Relaxed structures: Fm-3m TiN(100) on P4/nmm CaHI(001)

9 cells of TiN(100) on 5 of CaHI(001), with [01-1] along [120]; the film is strained by −0.1% and −0.1% in the plane and +0.2% along its normal. The learned potential PET-MAD placed the film on the substrate, for up to three pairs of terminations. DFT then relaxed up to 6 Å on each side of the interface, with the rest of the substrate held and the rest of the film rigid, and the same atoms of each slab alone.

The interface (30 Ca, 30 H, 30 I, 54 N and 54 Ti atoms), relaxed in r2SCAN+rVV10:
198
Lattice="4.0116 8.0232 0 -8.0232 4.0116 0 0 0 50.4" pbc="T T F"
I -6.014 4.011 6.714
I -2.003 4.011 6.714
I -6.014 8.022 6.714
I -2.003 8.022 6.714
I 2.009 8.022 6.714
Ca -4.01 2.004 8.306
Ca 0.002 2.004 8.306
Ca -4.01 6.016 8.306
Ca 0.002 6.016 8.306
Ca -4.01 10.027 8.306
H -2.008 2.005 9.519
H -8.021 4.011 9.519
H -4.01 4.011 9.519
H 0.002 4.011 9.519
H -6.019 6.017 9.519
H -2.008 6.017 9.519
H 2.004 6.017 9.519
H -4.01 8.023 9.519
H 0.002 8.023 9.519
H -2.008 10.028 9.519
Ca -6.017 4.012 10.731
Ca -2.006 4.012 10.731
Ca 2.006 4.012 10.731
Ca -2.006 8.023 10.731
Ca 2.006 8.023 10.731
I -4.012 2.006 12.303
I 0 2.006 12.303
I -4.012 6.017 12.303
I 0 6.017 12.303
I -4.012 10.029 12.303
I -6.017 4.012 15.488
I -2.006 4.012 15.488
I 2.006 4.012 15.488
I -2.006 8.023 15.488
I 2.006 8.023 15.488
Ca -4.012 2.006 17.06
Ca 0 2.006 17.06
Ca -4.012 6.017 17.06
Ca 0 6.017 17.06
Ca -4.012 10.029 17.06
H 0 0 18.274
H -2.006 2.006 18.274
H -4.012 4.012 18.274
H 0 4.012 18.274
H -6.017 6.017 18.274
H -2.006 6.017 18.274
H 2.006 6.017 18.274
H -4.012 8.023 18.274
H 0 8.023 18.274
H -2.006 10.029 18.274
Ca -6.017 4.012 19.489
Ca -2.006 4.012 19.489
Ca 2.006 4.012 19.489
Ca -2.006 8.023 19.489
Ca 2.006 8.023 19.489
I -4.012 2.006 21.061
I 0 2.006 21.061
I -4.012 6.017 21.061
I 0 6.017 21.061
I -4.012 10.029 21.061
I -6.017 4.012 24.246
I -2.006 4.012 24.246
I 2.006 4.012 24.246
I -2.006 8.023 24.246
I 2.006 8.023 24.246
Ca 0.001 2.01 25.801
Ca -4.01 6.016 25.805
Ca -0.002 6.016 25.787
Ca -4.015 10.03 25.814
Ca 0.001 10.027 25.811
H -0.003 0.012 27.004
H -1.998 2.007 27.018
H -4.008 4.009 27.009
H -0.001 4.022 27.015
H -6.014 6.021 27.004
H -1.999 6.015 27.011
H 1.986 6.016 27.013
H -4.013 8.019 27.016
H -0.001 8.008 27.008
H -2.008 10.027 27.006
Ca -6.017 4.015 28.192
Ca -2.002 4.014 28.212
Ca 2.001 4.012 28.208
Ca -2.004 8.017 28.203
Ca 2.002 8.022 28.203
I -4.032 10.052 29.746
I 0.036 2.024 29.787
I -4.004 5.997 29.777
I -0.023 6.02 29.832
I -0.003 10.002 29.756
N -6.343 4.12 33.023
N 0.343 4.119 33.047
N -2.331 5.458 33.047
N 1.688 6.798 33.042
N -0.997 8.139 33.036
N -1.006 1.446 33.06
N -3.663 2.793 33.069
N -5.01 6.806 33.056
N -3.666 9.464 33.073
Ti 1.004 2.116 33.19
Ti -1.665 3.456 33.212
Ti -4.337 4.798 33.197
Ti 2.35 4.789 33.211
Ti -0.323 6.128 33.177
Ti -2.999 7.465 33.207
Ti 3.686 7.46 33.202
Ti 1.011 8.806 33.204
Ti -1.659 10.141 33.204
Ti -0.984 1.443 35.234
N 1.009 2.121 35.168
Ti -3.678 2.79 35.236
N -1.666 3.452 35.172
Ti -6.344 4.129 35.232
Ti 0.342 4.129 35.232
N -4.332 4.792 35.17
N 2.353 4.791 35.172
Ti -2.322 5.467 35.232
N -0.325 6.127 35.166
Ti -5.015 6.787 35.234
Ti 1.668 6.798 35.232
N -3.005 7.468 35.171
N 3.682 7.463 35.171
Ti -0.99 8.124 35.232
N 1.014 8.809 35.171
Ti -3.662 9.477 35.237
N -1.662 10.138 35.171
N -0.996 1.45 37.324
Ti 1.013 2.113 37.277
N -3.667 2.786 37.325
Ti -1.661 3.457 37.279
N -6.343 4.122 37.323
N 0.343 4.122 37.323
Ti -4.342 4.793 37.278
Ti 2.345 4.792 37.279
N -2.332 5.459 37.323
Ti -0.325 6.131 37.276
N -5.005 6.8 37.324
N 1.682 6.797 37.323
Ti -2.996 7.463 37.279
Ti 3.689 7.468 37.278
N -0.995 8.136 37.323
Ti 1.009 8.799 37.279
N -3.67 9.47 37.325
Ti -1.663 10.143 37.278
Ti -0.995 1.449 39.415
N 1.013 2.116 39.385
Ti -3.669 2.787 39.415
N -1.661 3.453 39.385
Ti -6.343 4.124 39.415
Ti 0.343 4.124 39.415
N -4.336 4.791 39.385
N 2.35 4.791 39.385
Ti -2.332 5.461 39.415
N -0.324 6.128 39.385
Ti -5.006 6.798 39.415
Ti 1.68 6.798 39.415
N -2.998 7.465 39.385
N 3.688 7.465 39.385
Ti -0.995 8.135 39.415
N 1.013 8.802 39.385
Ti -3.669 9.473 39.415
N -1.661 10.139 39.385
N -0.993 1.447 41.515
Ti 1.011 2.116 41.495
N -3.667 2.784 41.515
Ti -1.663 3.454 41.495
N -6.341 4.121 41.515
N 0.345 4.121 41.515
Ti -4.337 4.791 41.495
Ti 2.349 4.791 41.495
N -2.33 5.459 41.515
Ti -0.326 6.128 41.495
N -5.004 6.796 41.515
N 1.682 6.796 41.515
Ti -3 7.465 41.495
Ti 3.686 7.465 41.495
N -0.992 8.133 41.515
Ti 1.011 8.802 41.495
N -3.667 9.47 41.515
Ti -1.663 10.139 41.495
Ti -0.993 1.447 43.498
Ti -3.667 2.785 43.498
Ti -6.342 4.122 43.498
Ti 0.344 4.122 43.498
Ti -2.33 5.459 43.498
Ti -5.004 6.796 43.498
Ti 1.682 6.796 43.498
Ti -0.993 8.133 43.498
Ti -3.667 9.471 43.498
N 1.014 2.118 43.68
N -1.661 3.455 43.68
N -4.335 4.792 43.68
N 2.351 4.792 43.68
N -0.324 6.129 43.68
N -2.998 7.466 43.68
N 3.688 7.466 43.68
N 1.014 8.804 43.68
N -1.661 10.141 43.68

The strained slab of Fm-3m TiN(100) alone (54 N and 54 Ti atoms), relaxed in r2SCAN+rVV10:
108
Lattice="4.0116 8.0232 0 -8.0232 4.0116 0 0 0 24" pbc="T T F"
N -0.996 1.45 6.694
N -3.67 2.787 6.694
N -6.345 4.124 6.694
N 0.341 4.124 6.694
N -2.333 5.461 6.694
N -5.008 6.798 6.694
N 1.678 6.799 6.694
N -0.996 8.136 6.694
N -3.67 9.473 6.694
Ti 1.01 2.119 6.864
Ti -1.665 3.456 6.864
Ti -4.339 4.793 6.864
Ti 2.347 4.793 6.864
Ti -0.327 6.13 6.864
Ti -3.002 7.467 6.864
Ti 3.684 7.467 6.864
Ti 1.01 8.804 6.864
Ti -1.665 10.142 6.864
N 1.01 2.119 8.831
N -1.665 3.456 8.831
N -4.339 4.793 8.831
N 2.347 4.793 8.831
N -0.327 6.13 8.831
N -3.002 7.467 8.831
N 3.684 7.467 8.831
N 1.01 8.805 8.831
N -1.665 10.142 8.831
Ti -0.996 1.45 8.893
Ti -3.671 2.787 8.893
Ti -6.345 4.124 8.893
Ti 0.341 4.124 8.893
Ti -2.333 5.461 8.893
Ti -5.008 6.799 8.893
Ti 1.679 6.798 8.894
Ti -0.996 8.136 8.893
Ti -3.67 9.473 8.894
Ti 1.01 2.119 10.936
Ti -1.664 3.456 10.936
Ti -4.339 4.793 10.936
Ti 2.347 4.793 10.936
Ti -0.327 6.13 10.936
Ti -3.002 7.467 10.936
Ti 3.684 7.467 10.936
Ti 1.01 8.805 10.936
Ti -1.664 10.142 10.936
N -0.996 1.45 10.982
N -3.67 2.787 10.982
N -6.345 4.124 10.982
N 0.341 4.124 10.982
N -2.333 5.462 10.982
N -5.007 6.799 10.982
N 1.679 6.799 10.982
N -0.996 8.136 10.982
N -3.67 9.473 10.982
N 1.011 2.118 13.045
N -1.663 3.455 13.045
N -4.337 4.792 13.045
N 2.349 4.792 13.045
N -0.326 6.129 13.045
N -3 7.466 13.045
N 3.686 7.466 13.045
N 1.011 8.803 13.045
N -1.663 10.141 13.045
Ti -0.997 1.451 13.075
Ti -3.671 2.788 13.075
Ti -6.345 4.125 13.075
Ti 0.341 4.125 13.075
Ti -2.334 5.462 13.075
Ti -5.008 6.8 13.075
Ti 1.678 6.8 13.075
Ti -0.996 8.137 13.075
Ti -3.671 9.474 13.075
N -0.994 1.448 15.175
Ti 1.01 2.118 15.155
N -3.669 2.785 15.175
Ti -1.665 3.455 15.155
N -6.343 4.123 15.175
N 0.343 4.123 15.175
Ti -4.339 4.792 15.155
Ti 2.347 4.792 15.155
N -2.332 5.46 15.175
Ti -0.328 6.129 15.155
N -5.006 6.797 15.175
N 1.68 6.797 15.175
Ti -3.002 7.466 15.155
Ti 3.684 7.466 15.155
N -0.994 8.134 15.175
Ti 1.01 8.804 15.155
N -3.669 9.472 15.175
Ti -1.665 10.141 15.155
Ti -0.995 1.449 17.157
Ti -3.669 2.786 17.157
Ti -6.343 4.123 17.157
Ti 0.343 4.123 17.157
Ti -2.332 5.46 17.157
Ti -5.006 6.798 17.157
Ti 1.68 6.798 17.157
Ti -0.995 8.135 17.157
Ti -3.669 9.472 17.157
N 1.012 2.119 17.34
N -1.663 3.456 17.34
N -4.337 4.793 17.34
N 2.349 4.793 17.34
N -0.325 6.13 17.34
N -3 7.468 17.34
N 3.686 7.468 17.34
N 1.012 8.805 17.34
N -1.663 10.142 17.34
